Relaxed crystal structures

BaSr (Cmmm), relaxed in r2SCAN:
{"group": "Cmmm", "cell": {"a": 5.072, "b": 6.865, "c": 7.089}, "sites": [["Ba", "2a", 0, 0, 0], ["Sr", "2c", 0.5, 0, 0.5]]}

Sr3Ag11 (Immm), relaxed in PBEsol:
{"group": "Immm", "cell": {"a": 4.611, "b": 9.804, "c": 13.541}, "sites": [["Sr", "2a", 0, 0, 0], ["Sr", "4i", 0, 0, 0.308], ["Ag", "2d", 0.5, 0, 0.5], ["Ag", "4h", 0, 0.2045, 0.5], ["Ag", "8l", 0, 0.2773, 0.1216], ["Ag", "8l", 0, 0.3569, 0.3236]]}

Sr5Rh2 (C2/c), relaxed in r2SCAN:
{"group": "C2/c", "cell": {"a": 17.18, "b": 7.028, "c": 7.988, "beta": 96.75}, "sites": [["Sr", "4e", 0, 0.0631, 0.25], ["Sr", "8f", 0.0896, 0.3978, 0.9137], ["Sr", "8f", 0.2142, 0.0784, 0.3255], ["Rh", "8f", 0.1114, 0.2195, 0.5835]]}

Sr3Si4 (C2/c), relaxed in r2SCAN:
{"group": "C2/c", "cell": {"a": 18.873, "b": 4.835, "c": 8.013, "beta": 102.26}, "sites": [["Sr", "4e", 0, 0.0001, 0.25], ["Sr", "8f", 0.1831, 0.0124, 0.5917], ["Si", "8f", 0.0646, 0.4587, 0.0322], ["Si", "8f", 0.1371, 0.4995, 0.3185]]}
